Relaxed structures: P-3m1 Ge2Sb2Te5(0001) on F-43m CdS(111)A

4 cells of Ge2Sb2Te5(0001) on 4 of CdS(111)A, with [2-1-10] along [10-1]; the film is strained by −2.3% and −2.3% in the plane and +2.4% along its normal. The learned potential PET-MAD placed the film on the substrate, for up to three pairs of terminations. DFT then relaxed up to 6 Å on each side of the interface, with the rest of the substrate held and the rest of the film rigid, and the same atoms of each slab alone.

The strained slab of P-3m1 Ge2Sb2Te5(0001) alone (16 Ge, 16 Sb and 40 Te atoms), relaxed in r2SCAN+rVV10:
72
Lattice="8.2902 0 0 -4.1451 7.1795 0 0 0 46.08" pbc="T T F"
Te -2.009 3.523 6.901
Te 2.135 3.523 6.902
Te -4.082 7.113 6.902
Te 0.062 7.113 6.901
Sb 2.101 1.149 8.649
Sb 6.246 1.15 8.649
Sb 0.027 4.739 8.649
Sb 4.174 4.739 8.648
Te 0.059 2.33 10.707
Te 4.204 2.329 10.706
Te -2.014 5.919 10.707
Te 2.13 5.919 10.706
Ge -2.032 3.533 12.412
Ge 2.113 3.533 12.412
Ge -4.104 7.123 12.412
Ge 0.041 7.123 12.412
Te 2.113 1.143 14.168
Te 6.258 1.143 14.168
Te 0.041 4.732 14.168
Te 4.186 4.732 14.168
Ge 0.042 2.337 15.925
Ge 4.186 2.337 15.925
Ge -2.031 5.926 15.925
Ge 2.114 5.926 15.925
Te -2.031 3.535 17.622
Te 2.114 3.535 17.622
Te -4.104 7.125 17.622
Te 0.041 7.125 17.622
Sb 2.115 1.141 19.698
Sb 6.26 1.141 19.698
Sb 0.042 4.731 19.698
Sb 4.188 4.731 19.698
Te 0.041 2.339 21.445
Te 4.186 2.339 21.445
Te -2.031 5.929 21.445
Te 2.114 5.929 21.445
Te -2.032 3.535 24.636
Te 2.113 3.535 24.636
Te -4.105 7.125 24.636
Te 0.04 7.125 24.636
Sb 2.114 1.141 26.383
Sb 6.259 1.141 26.383
Sb 0.041 4.731 26.383
Sb 4.186 4.731 26.383
Te 0.04 2.339 28.46
Te 4.186 2.339 28.46
Te -2.032 5.928 28.46
Te 2.113 5.928 28.46
Ge -2.032 3.533 30.156
Ge 2.113 3.533 30.156
Ge -4.104 7.123 30.156
Ge 0.041 7.123 30.156
Te 2.113 1.143 31.912
Te 6.258 1.143 31.912
Te 0.041 4.732 31.912
Te 4.186 4.732 31.912
Ge 0.042 2.337 33.669
Ge 4.186 2.337 33.669
Ge -2.031 5.926 33.669
Ge 2.114 5.926 33.669
Te -2.03 3.538 35.363
Te 2.115 3.538 35.363
Te -4.102 7.127 35.363
Te 0.043 7.127 35.363
Sb 2.12 1.145 37.429
Sb 6.265 1.145 37.429
Sb 0.048 4.734 37.429
Sb 4.193 4.734 37.429
Te 0.044 2.342 39.179
Te 4.189 2.342 39.179
Te -2.029 5.932 39.179
Te 2.116 5.932 39.179

The interface (28 Cd, 16 Ge, 28 S, 16 Sb and 40 Te atoms), relaxed in r2SCAN+rVV10:
128
Lattice="8.2902 0 0 -4.1451 7.1795 0 0 0 71.68" pbc="T T F"
S 4.142 2.344 7.477
S -2.031 6.013 7.48
S 2.023 6.007 7.477
Cd 4.143 0.003 8.431
Cd 2.458 3.814 8.472
Cd 5.827 3.816 8.467
Cd 4.139 6.735 8.469
S -0.002 0.014 10.96
S 4.142 0 10.996
S -2.066 3.585 10.96
S 2.059 3.585 10.963
Cd 2.086 1.189 11.802
Cd 6.199 1.188 11.801
Cd -0.005 4.804 11.802
Cd 4.142 4.788 11.82
S 2.072 1.197 14.343
S 6.218 1.197 14.343
S 0 4.786 14.343
S 4.145 4.786 14.343
Cd 0 2.393 15.189
Cd 4.145 2.393 15.189
Cd -2.073 5.983 15.189
Cd 2.072 5.983 15.189
S 0 2.393 17.728
S 4.145 2.393 17.728
S -2.073 5.983 17.728
S 2.072 5.983 17.728
Cd 0 0 18.574
Cd 4.145 0 18.574
Cd -2.073 3.59 18.574
Cd 2.072 3.59 18.574
S 0 0 21.112
S 4.145 0 21.112
S -2.073 3.59 21.112
S 2.072 3.59 21.112
Cd 2.072 1.197 21.958
Cd 6.218 1.197 21.958
Cd 0 4.786 21.958
Cd 4.145 4.786 21.958
S 2.072 1.197 24.497
S 6.218 1.197 24.497
S 0 4.786 24.497
S 4.145 4.786 24.497
Cd 4.147 2.373 25.261
Cd -2.055 5.991 25.262
Cd 2.058 5.991 25.257
Cd 0.002 2.392 25.515
S 4.142 2.286 27.765
S -1.979 6.04 27.766
S 1.981 6.038 27.761
S -0.004 2.397 28.163
Cd 2.228 3.681 28.704
Cd 6.06 3.682 28.703
Cd 4.146 7.001 28.703
Cd 4.15 -0.001 28.757
S 4.146 4.787 30.17
Te 0.011 7.17 31.774
Te 0.026 0.068 32.048
Te 2.024 3.528 32.048
Te -2.016 3.554 32.069
Sb 4.186 2.335 33.747
Sb -2.005 5.972 33.748
Sb 2.107 5.96 33.702
Sb 0.03 2.373 33.823
Te 4.157 4.776 35.666
Te 2.091 1.183 35.901
Te 6.21 1.177 35.89
Te 0.011 4.798 35.89
Ge -2.034 3.565 37.553
Ge 2.111 3.565 37.553
Ge -4.106 7.154 37.553
Ge 0.039 7.154 37.553
Te 0.036 2.37 39.31
Te 4.182 2.37 39.31
Te -2.036 5.959 39.31
Te 2.109 5.959 39.31
Ge 2.111 1.172 41.066
Ge 6.257 1.172 41.066
Ge 0.039 4.762 41.066
Ge 4.184 4.762 41.066
Te -2.036 3.566 42.763
Te 2.109 3.566 42.763
Te -4.108 7.156 42.763
Te 0.037 7.156 42.763
Sb 0.039 2.37 44.84
Sb 4.184 2.37 44.84
Sb -2.034 5.96 44.84
Sb 2.111 5.96 44.84
Te 2.11 1.173 46.586
Te 6.254 1.173 46.586
Te 0.037 4.763 46.586
Te 4.182 4.763 46.586
Te -2.036 3.566 49.778
Te 2.109 3.566 49.778
Te -4.109 7.155 49.778
Te 0.036 7.155 49.778
Sb 0.038 2.369 51.524
Sb 4.183 2.369 51.524
Sb -2.035 5.959 51.524
Sb 2.111 5.959 51.524
Te 2.109 1.173 53.601
Te 6.254 1.173 53.601
Te 0.037 4.762 53.601
Te 4.182 4.762 53.601
Ge -2.034 3.565 55.298
Ge 2.111 3.565 55.298
Ge -4.106 7.154 55.298
Ge 0.039 7.154 55.298
Te 0.036 2.37 57.054
Te 4.182 2.37 57.054
Te -2.036 5.959 57.054
Te 2.109 5.959 57.054
Ge 2.111 1.172 58.81
Ge 6.257 1.172 58.81
Ge 0.039 4.762 58.81
Ge 4.184 4.762 58.81
Te -2.037 3.569 60.505
Te 2.108 3.569 60.505
Te -4.109 7.159 60.505
Te 0.036 7.159 60.505
Sb 0.038 2.377 62.57
Sb 4.183 2.377 62.57
Sb -2.034 5.966 62.57
Sb 2.111 5.966 62.57
Te 2.108 1.177 64.32
Te 6.253 1.177 64.32
Te 0.036 4.767 64.32
Te 4.181 4.767 64.32
